Relaxed point defects in CoSi2 (Fm-3m)

Each is one defect in a periodic cell, named by the atoms that it adds and removes. Nearby atoms may have rearranged, and its site needn't be the most stable one. Unless it was free, the lattice is the bulk crystal's, which may come from another functional.

Ge in place of one Co atom (Co19GeSi40), relaxed in r2SCAN:
60
Lattice="-2.6575 5.315 7.9724 7.9724 5.315 2.6575 2.6575 5.315 -7.9724" pbc="T T T"
Si 4.1 6.748 -6.53
Si 1.328 3.988 -3.96
Si 1.328 6.642 -3.96
Si 3.985 6.642 -3.955
Si 6.613 9.303 -3.987
Si 9.188 9.197 -3.873
Co 2.654 5.315 -2.652
Co 5.315 7.972 -2.657
Co 7.972 10.63 -2.656
Si 6.644 6.642 -1.36
Si 1.442 9.197 -1.442
Si 1.329 4.004 -1.321
Si 3.985 3.986 -1.328
Si 1.329 6.626 -1.321
Si 3.985 6.644 -1.328
Si 4.017 9.303 -1.328
Si 6.645 9.301 -1.328
Si 6.645 11.959 -1.328
Ge 0 0 0
Co 2.652 2.648 0
Co 0 5.315 0
Co 5.314 5.315 0
Co 2.652 7.982 0
Co 7.973 7.962 0.005
Co 5.32 10.63 0.004
Co 7.973 13.297 0.005
Si 6.53 6.748 1.215
Si 1.321 4.004 1.329
Si 3.96 3.988 1.328
Si 1.321 6.626 1.329
Si 3.96 6.642 1.328
Si 4.013 9.303 1.329
Si 6.652 9.319 1.329
Si 6.652 11.941 1.329
Si 4.013 11.957 1.329
Si 1.442 9.197 1.442
Co 0 2.648 2.652
Co 2.652 5.315 2.654
Co 0 7.982 2.652
Co 5.32 7.962 2.657
Co 2.659 10.63 2.658
Co 5.32 13.297 2.657
Si 1.328 3.986 3.985
Si 1.328 6.644 3.985
Si 3.955 6.642 3.985
Si 1.328 9.303 4.017
Si 3.987 9.301 3.985
Si 6.644 9.319 3.978
Si 6.644 11.941 3.978
Si 3.987 11.959 3.985
Si 6.53 6.748 4.1
Co 0 5.315 5.314
Co 2.657 7.972 5.315
Co 5.319 10.63 5.31
Si -1.215 6.748 6.53
Si 1.36 6.642 6.644
Si 3.987 9.303 6.613
Si 6.644 9.303 6.617
Si 6.644 11.957 6.617
Si 3.873 9.197 9.188

Ge in place of one Si atom (Co20GeSi39), relaxed in r2SCAN:
60
Lattice="-2.6575 5.315 7.9724 7.9724 5.315 2.6575 2.6575 5.315 -7.9724" pbc="T T T"
Ge 3.986 6.644 -6.644
Si 3.986 6.644 -3.959
Si 6.644 9.302 -3.985
Si 9.299 9.298 -3.984
Co 2.654 5.314 -2.658
Co 5.318 7.974 -2.657
Co 7.972 10.628 -2.655
Si 1.326 3.989 -1.331
Si 3.992 3.991 -1.335
Si 1.328 6.644 -1.33
Si 3.986 6.643 -1.329
Si 6.644 6.645 -1.329
Si 1.33 9.297 -1.332
Si 3.987 9.3 -1.329
Si 6.644 9.301 -1.329
Si 9.3 9.3 -1.328
Si 6.644 11.957 -1.329
Si 9.298 11.958 -1.327
Co 2.676 2.677 -0.018
Co 5.315 5.317 -0.003
Co 2.659 7.969 -0.003
Co 7.97 7.974 -0.001
Co 5.316 10.628 -0.003
Co 7.97 13.285 0
Si 1.329 4.015 1.329
Si 3.99 3.99 1.33
Si 1.329 6.644 1.329
Si 3.988 6.644 1.328
Si 6.642 6.644 1.325
Si 1.329 9.272 1.329
Si 3.988 9.298 1.326
Si 6.643 9.302 1.328
Si 4.014 11.958 1.329
Si 6.644 11.959 1.329
Co -0.018 2.677 2.675
Co 2.661 5.318 2.659
Co -0.002 7.969 2.661
Co 5.316 7.974 2.654
Co 2.675 10.611 2.676
Co 7.969 10.633 2.656
Co 5.314 13.289 2.661
Si 1.331 3.989 3.988
Si -1.329 6.643 3.986
Si 1.33 6.644 3.988
Si 3.986 6.644 3.986
Si 6.616 6.643 3.986
Si 1.328 9.297 3.99
Si 3.993 9.297 3.992
Si 6.64 9.305 3.985
Si 3.988 11.959 3.99
Si 6.642 11.959 3.987
Co 0.004 5.314 5.316
Co 2.66 7.971 5.315
Co 5.315 10.632 5.318
Si -1.329 6.644 6.616
Si 1.332 6.644 6.642
Si 3.986 9.301 6.644
Si 6.638 9.306 6.65
Si 3.98 9.297 9.296
Co 5.297 10.611 10.612
